Relaxed structures from a DFT study of interstitial H at the Si core of the basal 90° Shockley partial in SiC (P63mc)

They can include metastable forms and reference structures, such as a clean host or a free molecule. Learned potentials proposed many of the starting structures, and made any amorphous part.

The defect in the dipole's cell (C448HSi448, charge +2, net moment 1 μB), relaxed in r2SCAN:
897
Lattice="19.5304 -20.1947 -1.4829 17.7455 20.1947 1.5496 0 0 12.3107" pbc="T T T"
C 7.008 -2.982 -0.085
Si 5.331 -2.255 -0.101
C 19.12 -17.964 -0.012
Si 20.919 -17.341 -0.021
C 15.701 -15.412 0.001
C 20.992 -15.449 -0.002
Si 17.479 -14.788 0.003
Si 22.785 -14.827 0
C 17.503 -12.9 0.018
C 22.817 -12.923 0.023
Si 15.742 -12.264 0.022
Si 21.046 -12.285 0.023
Si 26.389 -12.32 0.043
C 10.426 -10.419 0.023
C 15.735 -10.391 0.035
C 21.05 -10.391 0.038
C 26.395 -10.401 0.048
Si 13.961 -9.774 0.034
Si 19.271 -9.757 0.04
Si 24.614 -9.757 0.044
C 8.644 -7.955 0.003
C 13.936 -7.899 0.049
C 29.965 -7.823 0.048
Si 10.416 -7.357 0.035
C 31.789 -5.285 0.021
Si 6.931 -4.854 -0.034
C 33.714 -2.798 0.003
Si 31.951 -2.121 0.003
C 19.244 -7.862 0.056
C 24.604 -7.841 0.055
Si 15.691 -7.256 0.057
Si 21.014 -7.234 0.058
Si 26.384 -7.198 0.057
C 10.408 -5.509 0.059
C 15.638 -5.374 0.078
C 20.959 -5.342 0.073
C 26.36 -5.28 0.068
Si 12.133 -4.818 0.08
Si 17.385 -4.727 0.08
Si 22.724 -4.703 0.076
Si 28.149 -4.624 0.053
C 12.079 -2.934 0.126
C 17.272 -2.835 0.099
C 22.612 -2.807 0.096
C 28.105 -2.686 0.059
Si 15.475 -2.218 0.113
Si 20.783 -2.193 0.095
Si 26.216 -2.118 0.114
C 15.254 -0.333 0.14
C 20.576 -0.308 0.11
Si 18.765 0.323 0.109
Si 24.084 0.371 0.131
Si 10.316 -2.408 0.153
C 25.962 -0.227 0.197
Si 13.425 0.279 0.19
C 9.895 -0.575 0.45
C 8.307 -0.56 1.101
C 29.709 -0.224 1.342
Si 7.887 -2.393 1.441
C 2.932 -0.319 1.423
Si 4.763 0.292 1.371
C 4.943 2.182 1.434
Si 6.783 2.766 1.439
Si 18.263 -17.325 1.527
C 23.662 -15.473 1.535
C 18.335 -15.436 1.539
Si 14.843 -14.764 1.542
Si 20.12 -14.808 1.539
Si 7.763 -7.352 1.536
C 7.775 -5.497 1.52
C 4.433 -2.877 1.45
Si 2.711 -2.214 1.457
Si 34.666 -2.184 1.546
Si 29.206 -2.096 1.51
Si 36.713 0.339 1.536
Si 31.494 0.406 1.506
C 31.614 2.291 1.532
Si 33.395 2.903 1.54
Si 28.183 3.024 1.536
C 6.824 4.675 1.494
C 28.192 4.861 1.541
C 12.204 9.782 1.548
Si 10.427 10.435 1.54
Si 15.773 10.411 1.549
C 15.793 12.317 1.531
C 21.096 12.281 1.533
Si 17.58 12.933 1.529
Si 22.868 12.885 1.533
Si 12.229 12.987 1.523
C 17.637 14.828 1.51
C 22.904 14.761 1.511
Si 14.087 15.495 1.508
Si 19.431 15.452 1.504
C 19.549 17.35 1.475
Si 17.808 17.997 1.482
C 14.859 -12.888 1.556
C 20.153 -12.911 1.558
C 25.489 -12.948 1.575
Si 13.094 -12.264 1.558
Si 18.387 -12.277 1.56
Si 23.714 -12.299 1.567
C 13.086 -10.404 1.57
C 18.387 -10.391 1.576
C 23.722 -10.393 1.58
Si 11.31 -9.805 1.565
Si 16.612 -9.76 1.577
Si 21.939 -9.758 1.58
Si 27.288 -9.756 1.59
C 11.298 -7.947 1.575
C 16.583 -7.873 1.593
C 21.92 -7.854 1.594
C 27.289 -7.826 1.593
Si 13.049 -7.296 1.59
Si 18.346 -7.242 1.597
Si 23.697 -7.22 1.596
Si 29.074 -7.187 1.59
C 13.013 -5.424 1.615
C 18.287 -5.355 1.615
C 23.652 -5.319 1.611
C 29.087 -5.253 1.582
Si 9.538 -4.918 1.6
Si 14.745 -4.751 1.622
Si 20.044 -4.717 1.616
Si 25.427 -4.665 1.613
Si 30.918 -4.665 1.572
C 19.927 -2.823 1.632
C 25.332 -2.759 1.64
C 30.996 -2.757 1.552
Si 18.117 -2.202 1.638
Si 23.475 -2.172 1.636
C 17.919 -0.317 1.65
C 34.913 -0.287 1.552
Si 21.425 0.337 1.64
C 10.511 2.085 1.645
C 15.939 2.203 1.638
C 21.259 2.226 1.619
C 26.455 2.378 1.606
Si 12.304 2.77 1.641
Si 17.699 2.839 1.624
Si 22.993 2.875 1.611
C 12.238 4.673 1.598
C 17.616 4.727 1.599
C 22.928 4.753 1.589
Si 8.63 5.285 1.559
Si 14.021 5.333 1.595
Si 19.378 5.366 1.592
Si 24.67 5.417 1.573
Si 29.956 5.467 1.555
C 8.637 7.218 1.552
C 13.992 7.243 1.573
C 19.339 7.258 1.573
C 24.648 7.286 1.566
C 29.956 7.326 1.566
Si 12.204 7.865 1.566
Si 17.556 7.882 1.571
Si 22.87 7.89 1.569
Si 28.18 7.923 1.563
C 17.547 9.774 1.553
C 22.856 9.76 1.557
Si 21.087 10.395 1.552
Si 26.394 10.379 1.562
C 9.554 -3.089 1.664
C 14.647 -2.859 1.651
Si 12.862 -2.26 1.674
C 23.251 -0.287 1.656
Si 16.103 0.31 1.669
C 12.575 -0.377 1.756
Si 26.655 0.538 1.808
Si 10.704 0.185 1.888
Si 7.494 0.205 2.748
Si 28.839 0.55 2.801
C 5.619 -0.362 2.881
Si 6.931 -4.855 3.044
C 7.007 -2.982 2.993
Si 5.33 -2.255 2.977
Si 2.084 0.321 2.976
C 7.688 2.103 2.968
C 2.249 2.213 2.994
C 29.031 2.385 3.047
Si 4.065 2.825 2.983
Si 5.935 5.33 3.034
C 14.963 14.85 3.05
C 20.283 14.807 3.047
Si 22.067 15.42 3.042
Si 16.773 15.466 3.046
C 16.887 17.366 3.025
C 19.109 -17.967 3.062
Si 20.912 -17.344 3.054
C 20.988 -15.451 3.074
C 15.692 -15.419 3.078
Si 17.471 -14.794 3.08
Si 22.783 -14.828 3.077
C 17.5 -12.905 3.096
C 22.815 -12.923 3.1
Si 15.739 -12.269 3.098
Si 21.044 -12.286 3.1
Si 26.39 -12.32 3.121
C 10.427 -10.419 3.1
C 15.734 -10.394 3.112
C 21.049 -10.392 3.115
C 26.396 -10.401 3.125
Si 13.961 -9.775 3.112
Si 19.27 -9.758 3.117
Si 24.616 -9.755 3.122
C 8.644 -7.956 3.08
C 13.936 -7.899 3.127
C 19.244 -7.863 3.133
C 24.609 -7.836 3.133
C 29.969 -7.831 3.128
Si 10.416 -7.357 3.113
Si 15.691 -7.256 3.135
Si 21.015 -7.234 3.135
Si 26.391 -7.192 3.134
C 10.407 -5.51 3.137
C 26.374 -5.264 3.142
C 31.803 -5.312 3.114
Si 28.169 -4.599 3.111
C 33.726 -2.805 3.089
C 28.162 -2.608 3.08
Si 31.96 -2.158 3.087
C 32.235 -0.261 3.06
Si 34.056 0.359 3.076
C 34.215 2.246 3.079
Si 9.547 2.691 3.137
Si 25.575 2.969 3.133
Si 30.785 2.96 3.069
C 9.53 4.626 3.115
C 14.936 4.712 3.14
C 20.279 4.735 3.133
C 25.555 4.821 3.12
C 30.82 4.822 3.086
Si 11.322 5.296 3.128
Si 16.708 5.355 3.133
Si 22.031 5.381 3.125
Si 27.306 5.462 3.091
C 11.311 7.222 3.106
C 16.67 7.255 3.113
C 21.998 7.264 3.11
C 27.299 7.318 3.101
Si 9.531 7.862 3.091
Si 14.883 7.876 3.109
Si 20.218 7.884 3.109
Si 25.52 7.908 3.104
C 9.535 9.787 3.08
C 14.878 9.779 3.09
C 20.206 9.767 3.093
C 25.51 9.766 3.1
Si 13.1 10.421 3.083
Si 18.435 10.405 3.089
Si 23.735 10.383 3.094
C 13.117 12.342 3.066
C 18.452 12.301 3.071
C 23.736 12.255 3.077
Si 14.913 12.949 3.067
Si 20.231 12.917 3.068
C 15.638 -5.374 3.156
C 20.959 -5.342 3.151
Si 12.133 -4.818 3.158
Si 17.383 -4.727 3.157
Si 22.725 -4.702 3.153
C 12.08 -2.934 3.204
C 17.27 -2.835 3.176
C 22.612 -2.804 3.171
Si 10.316 -2.408 3.231
Si 15.474 -2.218 3.19
Si 20.783 -2.192 3.171
Si 26.216 -2.105 3.173
C 15.252 -0.333 3.217
C 20.586 -0.306 3.179
Si 18.768 0.323 3.182
Si 24.035 0.37 3.213
C 13.246 2.172 3.192
C 18.609 2.215 3.164
C 23.877 2.256 3.158
Si 15.018 2.82 3.173
Si 20.357 2.851 3.154
C 25.848 -0.234 3.291
Si 13.425 0.279 3.267
C 9.895 -0.575 3.528
C 8.308 -0.561 4.178
C 29.526 -0.198 4.435
Si 4.764 0.291 4.449
C 4.432 -2.878 4.529
Si 7.887 -2.393 4.519
Si 2.71 -2.215 4.536
C 2.933 -0.32 4.503
C 4.943 2.182 4.512
Si 6.784 2.765 4.517
Si 18.255 -17.326 4.601
C 23.661 -15.473 4.611
C 18.331 -15.438 4.616
Si 14.839 -14.769 4.619
Si 20.118 -14.809 4.616
C 14.857 -12.892 4.634
C 20.152 -12.912 4.635
Si 13.092 -12.267 4.635
Si 18.386 -12.278 4.637
Si 23.714 -12.299 4.643
C 13.086 -10.406 4.647
Si 11.31 -9.806 4.643
Si 7.763 -7.352 4.613
C 7.775 -5.498 4.597
Si 30.912 -4.665 4.65
C 30.978 -2.751 4.629
Si 34.663 -2.184 4.626
Si 29.179 -2.083 4.597
C 34.876 -0.288 4.612
Si 36.691 0.337 4.605
Si 31.402 0.41 4.568
C 31.585 2.284 4.608
Si 33.372 2.894 4.615
Si 28.181 3.01 4.603
C 6.824 4.674 4.571
C 28.186 4.851 4.623
Si 8.63 5.285 4.636
Si 29.954 5.455 4.628
C 8.637 7.218 4.63
C 24.645 7.296 4.646
C 29.955 7.318 4.643
Si 12.205 7.864 4.643
Si 17.557 7.882 4.648
Si 22.867 7.894 4.647
Si 28.181 7.922 4.642
C 12.206 9.781 4.626
C 17.548 9.774 4.631
C 22.855 9.763 4.635
Si 10.428 10.432 4.619
Si 15.773 10.411 4.627
Si 21.086 10.396 4.629
Si 26.394 10.378 4.64
C 15.792 12.316 4.609
C 21.095 12.282 4.611
Si 17.579 12.933 4.607
Si 22.868 12.885 4.611
Si 12.236 12.973 4.609
C 17.636 14.828 4.589
C 22.904 14.761 4.589
Si 14.093 15.486 4.59
Si 19.431 15.451 4.582
C 19.549 17.349 4.554
Si 17.809 17.996 4.562
C 18.017 19.892 4.552
C 25.489 -12.948 4.652
C 18.386 -10.392 4.652
C 23.722 -10.393 4.657
Si 16.612 -9.761 4.654
Si 21.94 -9.758 4.657
Si 27.288 -9.756 4.667
C 11.297 -7.947 4.653
C 16.583 -7.874 4.67
C 21.921 -7.853 4.671
C 27.29 -7.826 4.67
Si 13.049 -7.296 4.668
Si 18.345 -7.242 4.674
Si 23.698 -7.219 4.673
Si 29.073 -7.184 4.664
C 13.013 -5.424 4.693
C 18.286 -5.355 4.692
C 23.656 -5.316 4.686
C 29.083 -5.242 4.653
Si 9.538 -4.919 4.677
Si 14.746 -4.751 4.699
Si 20.042 -4.717 4.692
Si 25.433 -4.663 4.687
C 9.554 -3.089 4.741
C 14.647 -2.859 4.729
C 19.924 -2.823 4.706
C 25.345 -2.756 4.709
Si 18.115 -2.202 4.714
Si 23.474 -2.171 4.711
C 17.918 -0.316 4.723
C 23.223 -0.285 4.742
Si 16.102 0.31 4.744
Si 21.409 0.338 4.723
C 10.512 2.085 4.723
C 15.939 2.203 4.715
C 21.252 2.227 4.697
C 26.444 2.373 4.684
Si 12.305 2.77 4.719
Si 17.699 2.839 4.7
Si 22.983 2.88 4.69
C 12.239 4.673 4.676
C 17.616 4.727 4.675
C 22.925 4.758 4.668
Si 14.021 5.333 4.673
Si 19.378 5.366 4.669
Si 24.663 5.432 4.655
C 13.992 7.242 4.651
C 19.34 7.258 4.65
Si 12.863 -2.26 4.752
C 12.576 -0.377 4.834
Si 26.533 0.547 4.839
Si 10.704 0.185 4.966
Si 7.495 0.205 5.826
C 5.621 -0.362 5.958
Si 2.078 0.321 6.05
Si 28.893 0.55 6.006
C 7.689 2.103 6.046
C 19.11 -17.965 6.135
Si 20.913 -17.343 6.129
C 20.989 -15.45 6.15
Si 6.931 -4.855 6.122
C 7.008 -2.982 6.071
Si 5.331 -2.255 6.054
C 32.2 -0.255 6.122
Si 34.026 0.36 6.136
C 2.246 2.212 6.069
C 29.004 2.378 6.145
Si 4.064 2.825 6.059
Si 5.935 5.329 6.112
C 18.451 12.302 6.15
Si 14.914 12.947 6.147
Si 20.23 12.918 6.147
C 14.966 14.848 6.133
C 20.283 14.807 6.126
Si 22.066 15.42 6.12
Si 16.773 15.467 6.126
C 16.885 17.367 6.106
C 15.693 -15.418 6.156
Si 17.473 -14.792 6.157
Si 22.784 -14.828 6.153
C 17.501 -12.903 6.174
C 22.816 -12.923 6.177
Si 15.739 -12.268 6.175
Si 21.045 -12.286 6.176
Si 26.39 -12.32 6.198
C 10.426 -10.42 6.179
C 15.734 -10.394 6.189
C 21.049 -10.391 6.192
C 26.396 -10.401 6.202
Si 13.961 -9.775 6.189
Si 19.271 -9.757 6.193
Si 24.615 -9.756 6.199
C 8.644 -7.956 6.158
C 13.936 -7.9 6.205
C 19.244 -7.863 6.209
C 24.607 -7.837 6.21
C 29.967 -7.829 6.203
Si 10.416 -7.357 6.191
Si 15.691 -7.256 6.212
Si 21.014 -7.235 6.212
Si 26.39 -7.194 6.211
C 10.408 -5.51 6.214
C 15.638 -5.374 6.234
C 20.957 -5.342 6.227
C 26.372 -5.27 6.217
C 31.799 -5.31 6.192
Si 12.133 -4.818 6.236
Si 17.384 -4.727 6.235
Si 22.722 -4.704 6.227
Si 28.166 -4.603 6.189
C 22.603 -2.808 6.24
C 33.715 -2.801 6.168
C 28.156 -2.621 6.161
Si 20.776 -2.192 6.244
Si 31.947 -2.152 6.163
Si 26.222 -2.114 6.248
C 18.605 2.216 6.242
C 34.206 2.245 6.151
C 23.869 2.26 6.233
Si 9.548 2.691 6.214
Si 20.353 2.853 6.233
Si 25.563 2.982 6.227
Si 30.778 2.955 6.153
C 9.531 4.626 6.193
C 14.937 4.712 6.217
C 20.278 4.737 6.211
C 25.55 4.83 6.192
C 30.812 4.816 6.166
Si 11.322 5.296 6.206
Si 16.709 5.355 6.211
Si 22.029 5.382 6.205
Si 27.304 5.464 6.17
C 11.312 7.222 6.184
C 16.671 7.254 6.19
C 21.997 7.265 6.189
C 27.298 7.318 6.178
Si 9.531 7.861 6.169
Si 14.884 7.875 6.187
Si 20.218 7.884 6.187
Si 25.52 7.909 6.184
C 9.535 9.785 6.158
C 14.88 9.777 6.169
C 20.205 9.767 6.171
C 25.51 9.767 6.179
Si 13.102 10.417 6.164
Si 18.435 10.405 6.167
Si 23.735 10.383 6.172
C 13.121 12.334 6.15
C 23.736 12.255 6.155
C 12.08 -2.934 6.282
C 17.272 -2.834 6.254
Si 10.316 -2.408 6.309
Si 15.475 -2.218 6.269
C 15.255 -0.332 6.295
C 20.565 -0.306 6.254
Si 13.426 0.28 6.345
Si 18.759 0.323 6.259
Si 24.021 0.379 6.286
C 13.246 2.172 6.269
Si 15.019 2.819 6.25
C 25.88 -0.233 6.362
C 9.895 -0.575 6.606
C 8.308 -0.561 7.256
Si 4.763 0.291 7.525
C 4.433 -2.877 7.606
Si 7.887 -2.393 7.596
Si 2.711 -2.214 7.613
C 2.932 -0.319 7.577
C 29.603 -0.225 7.574
C 4.943 2.182 7.589
Si 6.784 2.766 7.594
C 6.824 4.674 7.649
C 19.545 17.35 7.633
Si 17.803 17.997 7.641
C 18.003 19.893 7.622
Si 18.272 -17.318 7.676
C 23.662 -15.472 7.688
C 18.339 -15.431 7.693
Si 14.843 -14.761 7.697
Si 20.124 -14.806 7.692
C 14.858 -12.887 7.712
C 20.155 -12.909 7.712
C 25.489 -12.948 7.73
Si 13.093 -12.265 7.712
Si 18.39 -12.273 7.713
Si 23.714 -12.299 7.72
C 13.086 -10.405 7.725
C 18.388 -10.388 7.729
C 23.721 -10.394 7.734
Si 11.31 -9.805 7.721
Si 16.612 -9.759 7.731
Si 21.938 -9.758 7.734
Si 27.287 -9.757 7.744
C 11.298 -7.947 7.73
C 16.583 -7.872 7.748
C 21.918 -7.855 7.748
C 27.288 -7.827 7.748
Si 7.763 -7.352 7.691
Si 13.049 -7.296 7.745
Si 29.072 -7.186 7.739
C 7.775 -5.498 7.675
C 29.081 -5.252 7.727
Si 30.91 -4.662 7.729
C 30.976 -2.752 7.713
Si 34.647 -2.182 7.706
Si 29.179 -2.098 7.683
C 34.86 -0.284 7.678
Si 36.687 0.34 7.676
Si 31.4 0.406 7.66
C 31.592 2.281 7.685
Si 33.376 2.897 7.69
Si 28.161 3.022 7.7
C 22.924 4.757 7.747
C 28.185 4.86 7.705
Si 8.63 5.285 7.714
Si 19.378 5.366 7.748
Si 24.665 5.424 7.741
Si 29.952 5.457 7.709
C 8.637 7.218 7.707
C 13.992 7.242 7.729
C 19.339 7.258 7.729
C 24.646 7.291 7.727
C 29.955 7.319 7.721
Si 12.204 7.865 7.722
Si 17.557 7.882 7.727
Si 22.868 7.891 7.726
Si 28.18 7.921 7.721
C 12.205 9.782 7.705
C 17.547 9.774 7.709
C 22.855 9.761 7.713
Si 10.427 10.432 7.696
Si 15.772 10.411 7.706
Si 21.086 10.396 7.707
Si 26.394 10.378 7.718
C 15.792 12.317 7.691
C 21.096 12.282 7.689
Si 17.579 12.934 7.686
Si 22.868 12.885 7.689
Si 12.234 12.974 7.687
C 17.634 14.829 7.669
C 22.904 14.761 7.667
Si 14.088 15.489 7.669
Si 19.43 15.452 7.661
Si 18.346 -7.241 7.751
Si 23.694 -7.222 7.751
C 13.014 -5.424 7.77
C 18.288 -5.354 7.769
C 23.647 -5.322 7.762
Si 9.538 -4.918 7.755
Si 14.746 -4.75 7.777
Si 20.044 -4.716 7.77
Si 25.421 -4.672 7.757
C 9.554 -3.089 7.819
C 14.647 -2.858 7.806
C 19.928 -2.822 7.787
C 25.313 -2.772 7.761
Si 12.863 -2.259 7.83
Si 18.117 -2.201 7.793
Si 23.458 -2.172 7.777
C 17.92 -0.316 7.805
C 23.194 -0.288 7.801
Si 16.103 0.31 7.824
Si 21.396 0.337 7.79
C 10.512 2.085 7.8
C 15.939 2.203 7.794
C 21.248 2.227 7.774
C 26.417 2.405 7.758
Si 12.305 2.77 7.796
Si 17.699 2.839 7.78
Si 22.98 2.879 7.774
C 12.239 4.673 7.754
C 17.616 4.727 7.754
Si 14.021 5.333 7.751
C 12.577 -0.377 7.912
Si 26.549 0.56 7.943
Si 10.705 0.185 8.044
Si 7.494 0.205 8.903
C 5.619 -0.362 9.035
Si 28.654 0.556 8.964
C 7.008 -2.982 9.148
Si 5.331 -2.255 9.132
Si 2.08 0.323 9.123
C 7.688 2.103 9.123
C 2.248 2.214 9.145
Si 4.065 2.826 9.136
C 19.118 -17.962 9.214
Si 20.919 -17.34 9.207
C 15.72 -15.381 9.235
C 20.992 -15.447 9.228
Si 17.491 -14.773 9.236
Si 22.785 -14.826 9.232
C 8.644 -7.955 9.236
Si 6.931 -4.854 9.199
C 28.084 -2.676 9.195
C 32.199 -0.226 9.225
Si 34.066 0.376 9.216
C 34.225 2.26 9.228
C 29.029 2.363 9.217
Si 30.786 2.953 9.223
C 30.817 4.817 9.244
Si 5.935 5.33 9.189
Si 9.531 7.862 9.247
C 9.534 9.787 9.236
C 14.878 9.779 9.247
C 20.205 9.766 9.249
Si 13.1 10.422 9.244
Si 18.435 10.405 9.245
Si 23.735 10.383 9.249
C 13.115 12.344 9.233
C 18.453 12.302 9.227
C 23.736 12.255 9.233
Si 20.231 12.918 9.224
Si 14.912 12.952 9.228
C 20.284 14.807 9.203
C 14.959 14.855 9.215
Si 22.067 15.42 9.198
Si 16.768 15.469 9.206
C 16.875 17.371 9.187
C 17.509 -12.891 9.251
C 22.817 -12.922 9.255
Si 15.743 -12.264 9.252
Si 21.046 -12.284 9.255
Si 26.389 -12.32 9.276
C 10.427 -10.419 9.256
C 15.735 -10.391 9.267
C 21.05 -10.391 9.27
C 26.395 -10.401 9.28
Si 13.961 -9.774 9.267
Si 19.271 -9.757 9.272
Si 24.613 -9.758 9.277
C 13.937 -7.899 9.282
C 19.244 -7.862 9.287
C 24.603 -7.842 9.287
C 29.964 -7.824 9.284
Si 10.416 -7.357 9.268
Si 15.691 -7.255 9.29
Si 21.014 -7.234 9.29
Si 26.382 -7.198 9.288
C 10.408 -5.509 9.292
C 15.639 -5.374 9.311
C 20.959 -5.341 9.306
C 26.355 -5.279 9.293
C 31.785 -5.282 9.284
Si 12.133 -4.818 9.313
Si 17.385 -4.727 9.313
Si 22.725 -4.702 9.308
Si 28.141 -4.62 9.251
C 17.273 -2.834 9.332
C 22.613 -2.803 9.325
C 33.692 -2.785 9.257
Si 15.476 -2.218 9.346
Si 20.783 -2.191 9.327
Si 26.158 -2.117 9.294
Si 31.912 -2.122 9.26
C 20.581 -0.305 9.341
Si 18.766 0.324 9.341
C 13.246 2.172 9.347
C 18.606 2.215 9.321
C 23.863 2.253 9.314
Si 9.547 2.691 9.292
Si 15.019 2.819 9.329
Si 20.354 2.851 9.314
Si 25.57 2.953 9.309
C 9.53 4.626 9.271
C 14.936 4.712 9.295
C 20.278 4.735 9.29
C 25.552 4.813 9.285
Si 11.322 5.296 9.284
Si 16.709 5.355 9.289
Si 22.03 5.38 9.285
Si 27.302 5.459 9.253
C 11.311 7.222 9.262
C 16.67 7.255 9.268
C 21.997 7.264 9.267
C 27.297 7.316 9.258
Si 14.883 7.876 9.265
Si 20.218 7.883 9.265
Si 25.52 7.908 9.264
C 25.51 9.766 9.257
C 12.08 -2.934 9.359
Si 10.316 -2.408 9.386
C 15.254 -0.333 9.373
C 25.725 -0.261 9.38
Si 13.425 0.279 9.423
Si 23.985 0.36 9.352
C 9.895 -0.575 9.683
C 8.308 -0.56 10.334
Si 4.762 0.292 10.603
C 4.432 -2.877 10.683
Si 7.887 -2.393 10.674
Si 2.711 -2.214 10.69
C 2.93 -0.318 10.654
C 28.358 -0.234 10.675
C 4.942 2.183 10.666
Si 6.783 2.766 10.672
C 6.823 4.675 10.726
C 17.636 14.829 10.745
C 22.904 14.761 10.745
Si 19.43 15.452 10.737
C 19.547 17.35 10.709
Si 17.806 17.998 10.715
C 18.008 19.895 10.692
Si 18.281 -17.315 10.761
C 23.662 -15.472 10.767
C 18.344 -15.428 10.772
Si 14.853 -14.751 10.777
Si 20.127 -14.804 10.773
C 14.861 -12.88 10.79
C 20.156 -12.908 10.791
C 25.489 -12.948 10.808
Si 13.093 -12.264 10.789
Si 18.391 -12.272 10.794
Si 23.714 -12.299 10.799
C 13.086 -10.403 10.802
C 18.388 -10.388 10.809
C 23.721 -10.395 10.813
Si 11.31 -9.805 10.798
Si 16.613 -9.759 10.81
Si 21.939 -9.758 10.813
Si 27.287 -9.756 10.822
C 11.298 -7.946 10.808
C 16.583 -7.872 10.826
C 21.919 -7.854 10.827
C 27.285 -7.826 10.826
Si 7.763 -7.352 10.769
Si 13.049 -7.295 10.823
Si 18.346 -7.241 10.83
Si 23.696 -7.221 10.829
Si 29.068 -7.18 10.819
C 7.775 -5.497 10.753
C 13.014 -5.424 10.848
C 18.288 -5.354 10.848
C 23.652 -5.318 10.843
C 29.06 -5.237 10.808
Si 9.538 -4.918 10.832
Si 20.044 -4.716 10.849
Si 25.428 -4.667 10.845
Si 30.865 -4.608 10.808
C 30.864 -2.614 10.794
Si 34.663 -2.177 10.778
Si 28.9 -2.075 10.768
C 34.896 -0.278 10.755
Si 36.706 0.343 10.751
Si 31.736 0.561 10.811
C 26.476 2.291 10.824
C 31.671 2.383 10.774
Si 22.985 2.874 10.85
Si 28.177 2.996 10.754
Si 33.438 2.954 10.774
C 12.238 4.673 10.831
C 17.616 4.727 10.832
C 22.925 4.754 10.827
C 28.186 4.842 10.781
Si 8.63 5.285 10.791
Si 14.021 5.333 10.829
Si 19.378 5.366 10.826
Si 24.665 5.423 10.817
Si 29.951 5.456 10.783
C 8.637 7.218 10.785
C 13.991 7.243 10.806
C 19.339 7.257 10.807
C 24.645 7.291 10.805
C 29.954 7.318 10.798
Si 12.204 7.865 10.799
Si 17.556 7.882 10.804
Si 22.868 7.891 10.804
Si 28.18 7.922 10.797
C 12.203 9.782 10.783
C 17.547 9.774 10.787
C 22.855 9.762 10.79
Si 10.426 10.435 10.775
Si 15.773 10.411 10.783
Si 21.086 10.396 10.785
Si 26.394 10.378 10.795
C 15.793 12.317 10.766
C 21.096 12.282 10.766
Si 17.58 12.934 10.763
Si 22.868 12.885 10.767
Si 12.228 12.988 10.772
Si 14.079 15.501 10.751
Si 14.746 -4.75 10.855
C 9.554 -3.089 10.897
C 14.647 -2.859 10.884
C 19.929 -2.822 10.865
C 25.339 -2.757 10.87
Si 12.863 -2.26 10.907
Si 18.118 -2.202 10.871
Si 23.472 -2.169 10.871
C 17.921 -0.316 10.883
C 23.222 -0.287 10.912
Si 16.104 0.31 10.902
Si 21.414 0.336 10.889
Si 26.592 0.394 10.874
C 10.512 2.085 10.878
C 15.939 2.203 10.872
C 21.252 2.226 10.857
Si 12.305 2.769 10.874
Si 17.7 2.838 10.858
C 12.576 -0.377 10.989
Si 10.704 0.185 11.121
H 30.299 0.29 11.075
Si 7.493 0.205 11.981
C 5.619 -0.362 12.113
Si 29.159 0.585 12.115
Si 2.082 0.323 12.204
C 7.688 2.103 12.201
C 2.249 2.214 12.225
Si 4.065 2.826 12.215
C 32.358 -0.237 12.322
Si 34.131 0.367 12.324
C 34.244 2.26 12.312
C 29.049 2.386 12.282
Si 30.818 2.995 12.319
C 9.53 4.626 12.348
C 25.562 4.8 12.344
C 30.824 4.841 12.325
Si 5.936 5.33 12.267
Si 27.305 5.459 12.322
C 11.311 7.222 12.34
C 16.67 7.254 12.346
C 21.996 7.263 12.344
C 27.298 7.316 12.333
Si 9.53 7.862 12.325
Si 14.883 7.876 12.342
Si 20.218 7.883 12.343
Si 25.521 7.909 12.339
C 9.534 9.788 12.313
C 14.878 9.778 12.324
C 20.206 9.766 12.326
C 25.51 9.767 12.335
Si 13.101 10.421 12.319
Si 18.435 10.405 12.322
Si 23.736 10.383 12.327
C 13.118 12.34 12.304
C 18.453 12.301 12.304
C 23.736 12.255 12.31
Si 20.231 12.918 12.301
Si 14.914 12.951 12.301
C 20.284 14.807 12.28
C 14.963 14.853 12.285
Si 22.067 15.42 12.275
Si 16.772 15.468 12.28
C 16.884 17.37 12.259
C 13.246 2.172 12.425
C 18.607 2.215 12.4
C 23.886 2.251 12.388
Si 9.547 2.691 12.369
Si 15.019 2.819 12.406
Si 20.356 2.851 12.391
Si 25.597 2.933 12.361
C 14.936 4.712 12.373
C 20.278 4.736 12.368
Si 11.322 5.296 12.361
Si 16.708 5.355 12.367
Si 22.03 5.38 12.361
C 18.009 19.895 13.776
